Relaxed point defects in BeSiN2 (Pna21)

Each is one defect in a periodic cell, named by the atoms that it adds and removes. Nearby atoms may have rearranged, and its site needn't be the most stable one. Unless it was free, the lattice is the bulk crystal's, which may come from another functional.

N in place of one Be atom (Be31N65Si32, charge -1), loosely relaxed in r2SCAN+rVV10:
128
Lattice="0 5.734 -9.3355 0 -5.734 -9.3355 -9.9306 5.734 0" pbc="T T T"
N -2.098 2.156 -16.869
N -4.581 3.561 -16.918
N -7.076 5.046 -16.95
Be -0.447 -0.714 -16.4
Be -7.876 3.598 -16.356
Si -2.915 0.715 -16.33
Si -5.396 2.145 -16.337
N -0.423 -0.727 -14.586
N -2.883 0.697 -14.581
N -5.361 2.162 -14.595
N -7.884 3.603 -14.582
N -2.917 3.608 -14.554
N -5.402 5 -14.576
N -7.875 6.433 -14.632
N -0.425 2.182 -14.542
Si -2.06 -0.719 -14.001
Be -4.559 0.712 -13.995
Be -7.036 2.154 -14.01
Be -2.092 2.153 -13.969
Si -9.516 3.58 -13.998
Si -4.558 3.584 -13.999
Si -7.044 5.018 -14.023
Be -9.535 6.452 -13.997
N -2.083 -0.715 -12.252
N -7.016 2.147 -12.285
N -4.574 3.563 -12.258
N -7.066 5.031 -12.275
N -2.102 5.027 -12.253
N -4.542 0.722 -12.228
N -2.065 2.123 -12.216
N -9.551 3.533 -12.243
N -9.514 6.447 -12.231
N -4.55 6.457 -12.239
N -7.028 7.851 -12.244
N -9.527 9.281 -12.248
Si -0.42 -3.645 -11.655
Be -2.888 -2.166 -11.663
Be -5.375 -0.735 -11.661
Si -7.808 0.701 -11.68
Si -2.903 0.702 -11.657
Si -5.394 2.14 -11.664
Si -0.42 2.134 -11.652
Be -7.863 3.567 -11.674
Be -2.899 3.578 -11.653
Be -5.385 5.004 -11.674
Si -7.876 6.441 -11.67
Be -0.4 -0.755 -11.624
N -7.449 0.694 -10.071
N -0.485 4.875 -9.96
N -0.563 -3.559 -9.871
N -2.893 -2.159 -9.891
N -5.32 -0.79 -9.894
N -0.387 -0.793 -9.858
N -2.853 0.674 -9.915
N -0.373 2.117 -9.911
N -5.305 2.175 -9.927
N -7.857 3.591 -9.913
N -2.913 3.588 -9.892
N -5.395 4.992 -9.902
N -7.836 6.427 -9.926
N -2.91 6.412 -9.913
N -5.356 7.878 -9.924
N -7.855 9.324 -9.908
Si -6.981 -0.727 -9.379
Be -7.012 2.125 -9.372
Si -2.038 5 -9.356
Si -9.514 9.328 -9.364
Be -2.152 -3.604 -9.302
Si -4.522 -2.183 -9.332
Si -2.029 -0.747 -9.326
Be -4.542 0.699 -9.347
Be -2.06 2.141 -9.341
Si -4.534 3.585 -9.339
Si -7.035 5.002 -9.344
Be -9.519 6.415 -9.333
Be -4.567 6.429 -9.338
Be -7.041 7.88 -9.343
Si -9.461 3.465 -9.229
N -9.348 1.543 -9.037
N -2.097 -0.7 -7.574
N -4.55 0.734 -7.567
N -9.578 0.882 -7.602
N -2.065 2.136 -7.563
N -7.027 2.155 -7.579
N -4.571 3.573 -7.588
N -7.059 5.034 -7.592
N -2.099 5.04 -7.595
N -9.514 6.483 -7.555
N -4.552 6.464 -7.563
N -7.032 7.87 -7.568
N -9.543 9.318 -7.6
N -9.568 3.649 -7.491
Si -7.872 0.746 -7.051
Be -2.924 -2.133 -6.982
Be -5.392 -0.715 -7.014
Be -0.42 -0.676 -6.966
Si -2.912 0.72 -7.005
Si -5.392 2.154 -7.015
Si -0.424 2.165 -7.008
Be -7.872 3.597 -6.983
Be -2.897 3.588 -7.005
Be -5.379 5.013 -7.006
Si -7.876 6.454 -7.007
Si -0.482 -3.485 -6.928
N -2.886 0.703 -5.255
N -5.368 2.164 -5.263
N -0.399 2.167 -5.254
N -7.841 6.428 -5.262
N -0.428 -0.718 -5.198
N -7.879 3.593 -5.236
N -2.902 3.598 -5.23
N -5.383 4.992 -5.244
Si -2.07 -0.711 -4.653
Be -4.562 0.716 -4.671
Be -7.048 2.146 -4.679
Be -2.072 2.143 -4.663
Si -4.543 3.577 -4.672
Si -7.022 5.004 -4.686
Si -9.511 3.597 -4.642
Be -9.512 6.454 -4.647
N -7.037 4.996 -2.965
N -2.059 2.113 -2.89
N -4.562 3.548 -2.927
N -9.478 6.446 -2.869
Be -0.403 -0.741 -2.287
Si -2.915 0.701 -2.322
Si -5.391 2.138 -2.337
Be -7.854 3.58 -2.338

N in place of one Be atom (Be31N65Si32, charge -3), loosely relaxed in r2SCAN+rVV10:
128
Lattice="0 5.734 -9.3355 0 -5.734 -9.3355 -9.9306 5.734 0" pbc="T T T"
N -2.045 2.115 -16.916
N -4.571 3.567 -16.928
N -7.074 5.054 -16.944
Si -5.381 2.149 -16.353
Be -7.885 3.621 -16.36
Be -0.57 -0.962 -16.265
Si -2.867 0.703 -16.349
N -9.745 6.104 -16.174
N -2.865 0.681 -14.592
N -5.351 2.166 -14.606
N -0.412 2.25 -14.596
N -7.879 3.618 -14.59
N -2.902 3.601 -14.58
N -5.385 4.995 -14.58
N -7.763 6.486 -14.597
N -0.502 -0.874 -14.469
Be -9.53 6.446 -14.269
Si -2.092 -0.752 -13.966
Be -4.545 0.719 -14.013
Be -7.031 2.169 -14.02
Be -2.04 2.152 -14.023
Si -9.508 3.538 -13.982
Si -4.538 3.586 -14.019
Si -7.033 5.045 -14.028
N -7.016 2.157 -12.286
N -9.506 3.551 -12.258
N -4.569 3.57 -12.274
N -7.049 5.038 -12.272
N -2.1 5.031 -12.276
N -9.509 6.462 -12.26
N -9.522 9.304 -12.267
N -2.118 -0.709 -12.228
N -4.548 0.739 -12.24
N -2.06 2.129 -12.242
N -4.546 6.469 -12.241
N -7.023 7.877 -12.235
Be -2.893 -2.166 -11.652
Be -5.392 -0.715 -11.662
Be -0.396 -0.721 -11.678
Si -7.853 0.734 -11.668
Si -2.91 0.724 -11.665
Si -0.407 2.14 -11.693
Si -5.398 2.156 -11.675
Be -7.861 3.58 -11.671
Be -2.89 3.584 -11.672
Be -5.381 5.017 -11.681
Si -7.884 6.454 -11.699
Si -0.426 -3.577 -11.639
N -0.543 -3.367 -10.005
N -7.594 0.744 -10.034
N -0.483 4.889 -9.967
N -2.924 -2.123 -9.9
N -5.37 -0.753 -9.898
N -0.412 -0.678 -9.904
N -2.881 0.706 -9.924
N -0.382 2.14 -9.942
N -5.329 2.186 -9.938
N -7.878 3.609 -9.905
N -2.917 3.594 -9.917
N -5.388 5.003 -9.908
N -7.833 6.444 -9.941
N -2.887 6.423 -9.935
N -5.356 7.896 -9.925
N -7.87 9.346 -9.908
Be -2.04 -3.584 -9.35
Si -7.038 -0.676 -9.362
Si -2.048 -0.719 -9.356
Be -2.06 2.153 -9.357
Si -7.033 5.017 -9.353
Si -2.031 5.008 -9.36
Be -9.522 6.458 -9.357
Be -7.044 7.901 -9.351
Si -9.529 9.337 -9.362
Si -4.542 -2.148 -9.339
Be -4.563 0.717 -9.348
Be -7.034 2.14 -9.332
Si -9.537 3.583 -9.335
Si -4.534 3.59 -9.346
Be -4.54 6.448 -9.344
N -9.241 1.188 -8.083
N -2.093 -0.706 -7.602
N -4.545 0.734 -7.572
N -2.063 2.115 -7.57
N -6.966 2.177 -7.562
N -4.558 3.571 -7.596
N -9.554 3.668 -7.579
N -2.152 4.974 -7.611
N -7.033 5.054 -7.605
N -9.498 6.458 -7.578
N -4.528 6.471 -7.569
N -7.022 7.876 -7.576
N -9.553 9.237 -7.61
Si -0.354 -3.632 -7.064
Si -7.949 0.757 -7.064
Be -2.869 -2.173 -7.02
Be -5.409 -0.71 -7.02
Be -0.402 -0.71 -7.008
Si -2.911 0.701 -7.019
Si -0.419 2.11 -7.014
Si -5.377 2.158 -7.005
Be -7.866 3.589 -7.031
Be -2.922 3.57 -7.015
Be -5.364 5.019 -7.016
Si -7.865 6.458 -7.019
N -2.884 0.689 -5.273
N -0.39 2.126 -5.265
N -5.344 2.166 -5.255
N -7.832 6.446 -5.273
N -0.418 -0.704 -5.229
N -7.865 3.617 -5.248
N -2.93 3.581 -5.232
N -5.38 5.001 -5.243
Si -2.055 -0.719 -4.677
Be -4.555 0.715 -4.676
Be -2.075 2.133 -4.675
Be -7.026 2.158 -4.676
Si -9.506 3.606 -4.676
Si -4.554 3.579 -4.667
Si -7.025 5.023 -4.687
Be -9.521 6.449 -4.651
N -7.049 5.034 -2.957
N -2.069 2.121 -2.934
N -4.578 3.566 -2.923
N -9.501 6.477 -2.898
Be -0.397 -0.716 -2.298
Si -2.898 0.716 -2.342
Si -5.392 2.148 -2.335
Be -7.862 3.603 -2.339

N in place of one Be atom (Be31N65Si32, charge -5), loosely relaxed in r2SCAN+rVV10:
128
Lattice="0 5.734 -9.3355 0 -5.734 -9.3355 -9.9306 5.734 0" pbc="T T T"
N -2.111 2.152 -16.88
N -4.542 3.539 -16.901
N -6.923 4.933 -16.824
Be -7.829 3.627 -16.353
Be -0.471 -0.74 -16.287
Si -2.913 0.718 -16.322
Si -5.386 2.148 -16.342
N -9.679 6.448 -16.269
N -2.893 0.692 -14.569
N -5.359 2.153 -14.612
N -7.91 3.626 -14.608
N -7.805 6.444 -14.616
Be -9.541 6.456 -14.555
N -0.496 -0.821 -14.508
N -0.514 2.288 -14.519
N -2.944 3.605 -14.53
N -5.379 4.982 -14.51
Be -7.037 2.214 -14.101
Si -2.09 -0.728 -13.954
Be -4.583 0.714 -13.971
Si -9.521 3.572 -13.986
Si -7.054 5.047 -14.034
Be -2.101 2.173 -13.939
Si -4.582 3.556 -13.919
N -7.066 2.261 -12.473
N -9.559 3.564 -12.255
N -7.078 5.041 -12.261
N -2.123 5.033 -12.257
N -2.125 -0.698 -12.218
N -4.565 0.701 -12.234
N -2.087 2.137 -12.182
N -4.624 3.5 -12.197
N -4.56 6.461 -12.216
N -7.043 7.867 -12.232
N -9.545 9.31 -12.243
N -9.542 6.466 -12.138
Si -7.805 0.768 -11.912
Be -0.415 -0.697 -11.654
Be -7.881 3.583 -11.719
Be -5.401 4.953 -11.664
Si -7.907 6.451 -11.68
Si -0.433 -3.585 -11.621
Be -2.912 -2.153 -11.641
Be -5.43 -0.694 -11.614
Si -2.95 0.728 -11.631
Si -0.424 2.147 -11.636
Be -2.961 3.569 -11.621
Si -5.594 1.964 -11.483
N -6.872 0.887 -10.575
N -0.541 -3.434 -9.96
N -0.502 4.921 -9.989
N -2.917 -2.13 -9.882
N -0.417 -0.707 -9.865
N -2.833 0.701 -9.892
N -5.095 2.178 -9.856
N -0.364 2.192 -9.887
N -7.913 3.578 -9.925
N -2.877 3.649 -9.864
N -5.391 4.989 -9.882
N -7.821 6.43 -9.917
N -2.903 6.445 -9.913
N -5.359 7.895 -9.913
N -7.841 9.41 -9.93
N -5.325 -0.761 -9.842
Si -7.074 -0.48 -9.359
Si -7.041 4.972 -9.355
Be -9.517 6.476 -9.357
Be -7.046 7.943 -9.359
Si -9.482 9.433 -9.355
Be -2.072 -3.573 -9.335
Si -4.547 -2.149 -9.308
Si -2.05 -0.724 -9.326
Be -4.521 0.714 -9.291
Be -7.416 1.886 -9.316
Be -2.045 2.187 -9.333
Si -9.548 3.552 -9.348
Si -4.494 3.598 -9.309
Si -2.015 5.048 -9.342
Be -4.569 6.445 -9.339
N -8.326 0.582 -8.909
N -2.094 -0.7 -7.566
N -9.568 3.558 -7.588
N -4.549 3.586 -7.554
N -7.07 5.019 -7.603
N -2.111 5.039 -7.58
N -9.516 6.476 -7.573
N -4.552 6.457 -7.564
N -7.022 7.855 -7.582
N -9.536 9.331 -7.595
N -4.532 0.732 -7.519
N -2.059 2.144 -7.546
N -7.018 2.19 -7.505
Si -7.952 0.652 -7.256
Be -2.926 -2.155 -6.968
Be -0.416 -0.718 -7
Si -2.907 0.727 -6.989
Si -5.413 2.154 -7.011
Si -0.408 2.175 -7.023
Be -7.88 3.539 -7.015
Be -2.907 3.599 -6.988
Be -5.375 5.001 -7.013
Si -7.874 6.448 -7.045
Si -0.49 -3.55 -6.94
Be -5.378 -0.749 -6.95
N -0.397 2.155 -5.267
N -7.925 3.581 -5.273
N -5.394 4.982 -5.266
N -7.854 6.421 -5.308
N -0.44 -0.705 -5.221
N -2.882 0.704 -5.244
N -5.358 2.156 -5.242
N -2.927 3.595 -5.207
Si -7.046 4.974 -4.76
Si -2.085 -0.72 -4.651
Be -4.574 0.705 -4.652
Be -7.071 2.108 -4.705
Be -2.076 2.145 -4.657
Si -4.567 3.57 -4.657
Be -9.543 6.46 -4.682
Si -9.537 3.605 -4.635
N -7.088 4.975 -3.072
N -2.077 2.122 -2.908
N -4.591 3.555 -2.913
N -9.509 6.478 -2.903
Be -0.415 -0.715 -2.292
Si -2.92 0.715 -2.322
Si -5.413 2.144 -2.326
Be -7.868 3.614 -2.337

N in place of one Be atom (Be31N65Si32, charge +2, atomic moments summing to 0.8 μB), loosely relaxed in r2SCAN+rVV10:
128
Lattice="0 5.734 -9.3355 0 -5.734 -9.3355 -9.9306 5.734 0" pbc="T T T"
N -2.065 2.14 -16.909
N -4.579 3.581 -16.919
N -7.066 5.041 -16.906
Be -0.466 -0.807 -16.349
Si -2.907 0.717 -16.327
Si -5.391 2.158 -16.328
Be -7.87 3.579 -16.315
N -0.418 -0.734 -14.598
N -2.876 0.702 -14.588
N -0.376 2.147 -14.639
N -5.367 2.169 -14.581
N -7.872 3.602 -14.554
N -2.909 3.596 -14.568
N -5.389 5.008 -14.561
N -7.861 6.44 -14.62
Si -2.062 -0.715 -14.002
Be -4.557 0.723 -13.993
Be -2.084 2.144 -14.006
Be -7.035 2.152 -13.999
Si -9.508 3.58 -14
Si -4.548 3.586 -13.997
Si -7.026 5.019 -14.004
Be -9.522 6.443 -14.012
N -2.083 -0.707 -12.255
N -4.582 3.568 -12.25
N -7.057 5.04 -12.259
N -2.105 5.025 -12.26
N -9.541 9.273 -12.273
N -4.551 0.733 -12.221
N -7.04 2.134 -12.201
N -2.065 2.125 -12.239
N -9.537 3.547 -12.237
N -9.512 6.448 -12.247
N -4.543 6.475 -12.221
N -7.032 7.871 -12.229
Si -0.4 -3.623 -11.695
Be -2.896 -2.146 -11.66
Be -5.382 -0.708 -11.66
Be -0.418 -0.728 -11.675
Si -7.904 0.73 -11.706
Si -2.909 0.71 -11.669
Si -5.387 2.15 -11.663
Si -0.43 2.126 -11.678
Be -7.85 3.604 -11.663
Be -2.906 3.575 -11.672
Be -5.374 5.022 -11.667
Si -7.875 6.455 -11.672
N -0.51 4.837 -9.988
N -2.907 -2.147 -9.883
N -0.43 -0.777 -9.905
N -5.436 -0.705 -9.886
N -2.888 0.685 -9.918
N -0.4 2.12 -9.926
N -5.381 2.169 -9.91
N -7.831 3.639 -9.884
N -2.924 3.578 -9.899
N -5.372 5.014 -9.893
N -7.847 6.447 -9.92
N -2.868 6.432 -9.912
N -5.37 7.909 -9.914
N -7.894 9.345 -9.896
N -0.199 -3.658 -9.836
N -7.962 0.792 -9.835
Be -2.161 -3.612 -9.288
Si -4.565 -2.139 -9.329
Si -7.055 -0.755 -9.29
Si -2.069 -0.723 -9.323
Be -4.56 0.73 -9.319
N -9.361 0.942 -9.267
Be -2.085 2.133 -9.333
Be -6.991 2.243 -9.296
Si -4.548 3.589 -9.326
Si -9.432 3.657 -9.292
Si -2.09 4.991 -9.338
Si -6.995 5.062 -9.322
Be -9.512 6.449 -9.328
Be -4.557 6.461 -9.322
Be -7.035 7.882 -9.323
Si -9.526 9.27 -9.336
N -9.434 0.857 -7.778
N -2.086 -0.697 -7.58
N -4.544 0.743 -7.554
N -2.063 2.134 -7.56
N -6.993 2.174 -7.556
N -9.515 3.616 -7.573
N -4.559 3.585 -7.577
N -2.077 5.041 -7.592
N -7.042 5.054 -7.576
N -9.507 6.472 -7.559
N -4.539 6.48 -7.556
N -7.033 7.881 -7.555
N -9.544 9.299 -7.589
Si -0.447 -3.499 -7.024
Be -2.914 -2.129 -6.99
Be -5.357 -0.709 -6.982
Be -0.418 -0.685 -6.983
Si -2.905 0.721 -6.99
Si -7.792 0.756 -7.006
Si -0.431 2.141 -6.992
Si -5.354 2.171 -6.978
Be -7.828 3.62 -6.969
Be -2.894 3.579 -6.991
Be -5.369 5.029 -6.983
Si -7.869 6.463 -6.987
N -0.425 -0.743 -5.226
N -2.875 0.705 -5.242
N -5.357 2.174 -5.237
N -0.396 2.163 -5.242
N -7.858 3.611 -5.217
N -2.9 3.599 -5.219
N -5.385 5.008 -5.21
N -7.847 6.44 -5.236
Si -2.07 -0.722 -4.667
Be -4.552 0.724 -4.653
Be -2.071 2.15 -4.659
Be -7.031 2.164 -4.657
Si -9.501 3.576 -4.676
Si -7.021 5.027 -4.651
Be -9.526 6.437 -4.686
Si -4.539 3.593 -4.649
N -4.573 3.577 -2.9
N -7.07 5.048 -2.882
N -9.527 6.431 -2.886
N -2.043 2.132 -2.844
Be -0.444 -0.773 -2.357
Si -2.909 0.706 -2.327
Si -5.392 2.154 -2.328
Be -7.876 3.577 -2.335

N in place of one Be atom (Be31N65Si32, charge -2, atomic moments summing to 0.7 μB), loosely relaxed in r2SCAN+rVV10:
128
Lattice="0 5.734 -9.3355 0 -5.734 -9.3355 -9.9306 5.734 0" pbc="T T T"
N -2.114 2.118 -16.926
N -4.568 3.559 -16.92
N -7.027 5.027 -16.916
N -9.485 6.369 -16.658
Be -0.397 -0.722 -16.329
Si -2.889 0.703 -16.334
Si -5.379 2.142 -16.334
Be -7.859 3.6 -16.343
N -0.411 2.183 -14.653
N -2.872 0.679 -14.583
N -5.351 2.154 -14.587
N -7.865 3.599 -14.56
N -2.901 3.589 -14.569
N -5.377 4.981 -14.562
N -7.786 6.439 -14.552
N -0.43 -0.771 -14.528
Be -9.524 6.472 -14.097
Si -2.056 -0.736 -13.993
Be -4.539 0.707 -13.995
Be -7.029 2.147 -13.992
Be -2.024 2.139 -14.038
Si -9.503 3.572 -13.991
Si -4.532 3.569 -14
Si -7.015 5.013 -13.992
N -4.567 3.553 -12.255
N -2.111 5.014 -12.268
N -4.572 6.455 -12.25
N -9.529 9.275 -12.278
N -2.087 -0.729 -12.242
N -4.536 0.722 -12.223
N -7.02 2.137 -12.244
N -2.053 2.111 -12.231
N -9.533 3.525 -12.236
N -7.049 5.02 -12.245
N -9.505 6.443 -12.233
N -7.027 7.864 -12.22
Si -0.468 -3.647 -11.765
Be -2.904 -2.175 -11.675
Be -0.392 -0.752 -11.657
Be -5.386 -0.726 -11.652
Si -2.894 0.699 -11.663
Si -5.389 2.137 -11.66
Si -0.409 2.133 -11.672
Be -7.847 3.573 -11.652
Be -2.886 3.561 -11.659
Be -5.376 5.002 -11.669
Si -7.871 6.445 -11.674
Si -7.863 0.719 -11.631
N -0.836 -3.797 -10.118
N -7.683 0.738 -9.964
N -0.499 4.876 -9.976
N -2.932 -2.15 -9.909
N -5.378 -0.751 -9.891
N -0.384 -0.759 -9.876
N -2.853 0.663 -9.917
N -0.37 2.128 -9.919
N -5.33 2.161 -9.919
N -2.911 3.558 -9.893
N -7.774 3.659 -9.893
N -5.356 4.995 -9.902
N -3 6.344 -9.941
N -7.82 6.446 -9.916
N -5.366 7.892 -9.917
N -7.873 9.348 -9.894
Be -2.286 -3.683 -9.362
Si -2.047 4.991 -9.355
Si -4.558 -2.151 -9.331
Si -2.036 -0.765 -9.332
Si -7.041 -0.68 -9.34
Be -4.548 0.699 -9.34
Be -7.033 2.132 -9.327
Be -2.052 2.13 -9.343
Si -4.529 3.569 -9.334
Si -6.958 5.058 -9.328
Be -4.57 6.421 -9.33
Be -9.506 6.473 -9.33
Be -7.044 7.912 -9.337
Si -9.528 9.345 -9.349
Si -9.308 3.76 -9.154
N -0.016 -3.505 -9.118
N -2.07 -0.723 -7.587
N -4.536 0.723 -7.569
N -2.051 2.117 -7.563
N -4.569 3.56 -7.584
N -2.093 5.016 -7.595
N -7.008 5.061 -7.581
N -9.492 6.483 -7.555
N -4.543 6.456 -7.553
N -7.018 7.876 -7.56
N -9.531 9.294 -7.59
N -7.023 2.133 -7.547
N -9.415 3.727 -7.42
Si -0.365 -3.602 -7.263
Be -2.883 -2.18 -7.001
Be -5.38 -0.732 -7.003
Si -7.873 0.699 -6.983
Si -2.897 0.696 -7.016
Si -5.387 2.138 -7.006
Si -0.41 2.157 -7.003
Be -2.889 3.582 -7.011
Be -5.357 5.018 -6.988
Si -7.854 6.46 -6.994
Be -0.38 -0.686 -6.931
Be -7.804 3.605 -6.927
N -2.883 0.679 -5.274
N -5.346 2.158 -5.257
N -0.389 2.155 -5.251
N -7.828 6.43 -5.253
N -0.42 -0.717 -5.201
N -7.838 3.595 -5.195
N -2.908 3.592 -5.239
N -5.379 4.995 -5.222
Si -2.059 -0.73 -4.669
Be -4.557 0.706 -4.677
Be -2.096 2.129 -4.698
Si -9.516 3.553 -4.704
Si -4.541 3.575 -4.668
Be -9.503 6.434 -4.66
Be -7.022 2.142 -4.649
Si -7.018 5.013 -4.646
N -2.116 2.097 -2.971
N -4.578 3.555 -2.921
N -7.045 5.032 -2.916
N -9.489 6.44 -2.922
Be -0.41 -0.749 -2.311
Si -2.937 0.682 -2.346
Si -5.395 2.14 -2.33
Be -7.869 3.591 -2.332

N in place of one Be atom (Be31N65Si32, charge -4, atomic moments summing to 0.7 μB), loosely relaxed in r2SCAN+rVV10:
128
Lattice="0 5.734 -9.3355 0 -5.734 -9.3355 -9.9306 5.734 0" pbc="T T T"
N -2.101 2.146 -16.885
N -4.547 3.544 -16.904
N -6.936 4.957 -16.847
Be -0.463 -0.748 -16.295
Si -2.911 0.715 -16.328
Si -5.386 2.148 -16.343
Be -7.837 3.616 -16.349
N -9.64 6.435 -16.343
N -2.889 0.693 -14.574
N -5.357 2.156 -14.607
N -7.895 3.62 -14.595
N -7.788 6.445 -14.623
N -0.481 -0.812 -14.519
N -0.489 2.263 -14.537
N -2.93 3.603 -14.543
N -5.374 4.986 -14.527
Be -9.523 6.451 -14.49
Be -7.03 2.196 -14.067
Si -2.082 -0.728 -13.964
Be -4.577 0.712 -13.98
Be -2.093 2.164 -13.955
Si -9.515 3.571 -13.987
Si -4.566 3.565 -13.951
Si -7.041 5.042 -14.027
N -7.04 2.225 -12.405
N -9.547 3.562 -12.256
N -7.071 5.038 -12.261
N -2.118 5.034 -12.263
N -2.122 -0.7 -12.226
N -4.573 0.711 -12.226
N -2.085 2.133 -12.196
N -4.605 3.523 -12.221
N -9.532 6.463 -12.174
N -4.558 6.462 -12.222
N -7.04 7.868 -12.232
N -9.542 9.302 -12.248
Si -7.813 0.754 -11.837
Be -0.412 -0.701 -11.661
Si -0.424 2.14 -11.651
Be -7.877 3.58 -11.703
Be -5.397 4.98 -11.666
Si -7.902 6.451 -11.682
Si -0.432 -3.586 -11.625
Be -2.909 -2.157 -11.645
Be -5.426 -0.707 -11.609
Si -2.943 0.723 -11.639
Si -5.5 2.063 -11.555
Be -2.932 3.578 -11.631
N -7.049 0.845 -10.397
N -0.544 -3.426 -9.964
N -0.511 4.896 -9.991
N -2.924 -2.129 -9.887
N -0.426 -0.698 -9.875
N -2.858 0.7 -9.9
N -5.154 2.191 -9.89
N -0.38 2.166 -9.899
N -7.918 3.59 -9.911
N -2.889 3.637 -9.875
N -5.397 4.995 -9.888
N -7.832 6.432 -9.921
N -2.904 6.441 -9.919
N -5.364 7.891 -9.915
N -7.868 9.383 -9.916
N -5.359 -0.773 -9.85
Si -9.563 3.566 -9.351
Be -9.525 6.467 -9.352
Be -7.05 7.925 -9.354
Si -9.513 9.39 -9.359
Be -2.074 -3.576 -9.341
Si -4.554 -2.15 -9.315
Si -2.062 -0.722 -9.334
Si -7.117 -0.558 -9.322
Be -4.556 0.711 -9.318
Be -7.414 2.005 -9.258
Be -2.058 2.176 -9.339
Si -4.506 3.599 -9.321
Si -7.043 4.987 -9.35
Si -2.025 5.04 -9.345
Be -4.566 6.446 -9.34
N -8.441 0.612 -8.902
N -2.094 -0.702 -7.575
N -2.059 2.14 -7.553
N -9.561 3.558 -7.591
N -4.55 3.585 -7.565
N -7.065 5.025 -7.599
N -2.107 5.036 -7.583
N -9.514 6.471 -7.568
N -4.551 6.458 -7.563
N -7.025 7.859 -7.575
N -9.537 9.319 -7.596
N -4.536 0.736 -7.536
N -7.006 2.194 -7.52
Si -7.906 0.684 -7.2
Si -0.476 -3.56 -6.958
Be -2.917 -2.156 -6.983
Be -5.369 -0.744 -6.966
Be -0.416 -0.719 -7
Si -2.907 0.724 -6.998
Si -5.394 2.16 -7.008
Si -0.412 2.166 -7.016
Be -7.876 3.559 -7.007
Be -2.902 3.597 -6.995
Be -5.374 5.005 -7.01
Si -7.873 6.45 -7.029
N -2.881 0.702 -5.252
N -0.394 2.155 -5.263
N -7.909 3.588 -5.263
N -5.39 4.987 -5.256
N -7.847 6.428 -5.289
N -0.434 -0.712 -5.224
N -5.354 2.161 -5.247
N -2.921 3.597 -5.214
Si -2.078 -0.718 -4.659
Be -4.565 0.71 -4.658
Be -7.058 2.118 -4.695
Be -2.075 2.144 -4.66
Si -4.558 3.574 -4.657
Si -7.039 4.985 -4.733
Be -9.534 6.458 -4.669
Si -9.53 3.599 -4.642
N -7.071 4.992 -3.034
N -2.073 2.122 -2.913
N -4.587 3.557 -2.914
N -9.505 6.477 -2.901
Be -0.414 -0.719 -2.296
Si -2.916 0.717 -2.328
Si -5.408 2.145 -2.327
Be -7.868 3.611 -2.332

N in place of one Si atom (Be32N65Si31, charge +1), loosely relaxed in r2SCAN+rVV10:
128
Lattice="0 5.734 -9.3355 0 -5.734 -9.3355 -9.9306 5.734 0" pbc="T T T"
N -2.073 2.13 -16.906
N -4.57 3.564 -16.914
N -7.049 5.032 -16.916
N -9.5 6.462 -16.91
Be -0.416 -0.721 -16.339
Si -2.912 0.708 -16.331
Si -5.39 2.148 -16.325
Be -7.854 3.586 -16.333
N -0.376 2.193 -14.653
N -0.419 -0.726 -14.574
N -2.873 0.702 -14.584
N -5.359 2.164 -14.578
N -7.863 3.602 -14.565
N -2.905 3.601 -14.563
N -5.385 5.001 -14.553
N -7.84 6.432 -14.582
Si -2.054 -0.717 -14
Be -4.551 0.718 -13.991
Be -7.036 2.155 -13.991
Be -2.069 2.155 -14.018
Si -9.503 3.593 -14.025
Si -4.543 3.583 -13.993
Si -7.023 5.014 -13.992
Be -9.516 6.457 -14.02
N -9.527 3.588 -12.278
N -2.08 5.035 -12.259
N -9.537 9.304 -12.267
N -2.068 -0.709 -12.245
N -4.536 0.733 -12.212
N -7.036 2.145 -12.207
N -2.056 2.133 -12.238
N -4.573 3.567 -12.246
N -7.067 5.027 -12.237
N -9.515 6.467 -12.227
N -4.537 6.464 -12.217
N -7.026 7.869 -12.233
Si -0.396 -3.53 -11.663
Be -2.896 -2.149 -11.663
Be -5.373 -0.721 -11.664
Be -0.38 -0.746 -11.682
Si -7.867 0.716 -11.662
Si -2.887 0.71 -11.668
Si -5.389 2.15 -11.659
Si -0.422 2.154 -11.671
Be -7.912 3.587 -11.677
Be -2.896 3.586 -11.669
Be -5.389 5.008 -11.661
Si -7.873 6.458 -11.671
N -2.909 -2.15 -9.891
N -5.381 -0.739 -9.892
N -7.84 0.69 -9.914
N -2.81 0.666 -9.918
N -5.388 2.164 -9.909
N -0.39 2.155 -9.919
N -2.917 3.601 -9.895
N -5.458 4.963 -9.892
N -0.418 5.019 -9.893
N -7.858 6.445 -9.92
N -2.858 6.444 -9.914
N -5.366 7.894 -9.916
N -7.868 9.335 -9.896
N -0.298 -3.394 -9.849
N -0.324 -0.901 -9.842
N -8.084 3.593 -9.838
Be -2.089 -3.554 -9.305
Si -4.55 -2.158 -9.325
Si -2.046 -0.778 -9.307
Si -7.019 -0.725 -9.326
Be -9.468 0.736 -9.309
Be -4.552 0.702 -9.322
Be -7.09 2.119 -9.304
Be -2.064 2.143 -9.327
N -9.525 3.587 -9.336
Si -4.561 3.577 -9.326
Si -7.095 5.029 -9.306
Si -2.061 5.013 -9.331
Be -9.481 6.444 -9.309
Be -4.576 6.452 -9.324
Be -7.038 7.887 -9.326
Si -9.505 9.322 -9.333
N -9.54 3.577 -7.784
N -2.083 -0.709 -7.576
N -4.541 0.73 -7.56
N -7.03 2.129 -7.561
N -2.062 2.133 -7.562
N -4.575 3.568 -7.58
N -7.068 5.037 -7.575
N -2.089 5.031 -7.585
N -9.508 6.475 -7.565
N -4.55 6.463 -7.56
N -7.028 7.867 -7.557
N -9.536 9.304 -7.587
Si -0.428 -3.597 -7.07
Be -2.902 -2.154 -6.984
Be -5.376 -0.722 -6.989
Be -0.415 -0.692 -7.048
Si -7.866 0.71 -6.99
Si -2.904 0.719 -6.996
Si -5.384 2.147 -6.995
Si -0.426 2.157 -7.001
Be -7.841 3.584 -7.045
Be -2.896 3.584 -6.994
Be -5.377 5.014 -6.993
Si -7.874 6.462 -6.983
N -0.414 -0.733 -5.256
N -0.393 2.171 -5.253
N -7.876 3.607 -5.26
N -2.871 0.704 -5.248
N -5.359 2.164 -5.249
N -2.9 3.599 -5.22
N -5.386 5.001 -5.224
N -7.846 6.443 -5.239
Si -2.056 -0.718 -4.672
Be -4.551 0.716 -4.657
Be -7.035 2.149 -4.671
Be -2.062 2.152 -4.659
Si -9.504 3.592 -4.681
Si -4.542 3.583 -4.663
Si -7.026 5.019 -4.67
Be -9.522 6.464 -4.662
N -2.04 2.143 -2.861
N -4.567 3.566 -2.914
N -7.058 5.034 -2.921
N -9.517 6.492 -2.86
Be -0.416 -0.71 -2.329
Si -2.893 0.718 -2.328
Si -5.386 2.148 -2.33
Be -7.859 3.586 -2.333
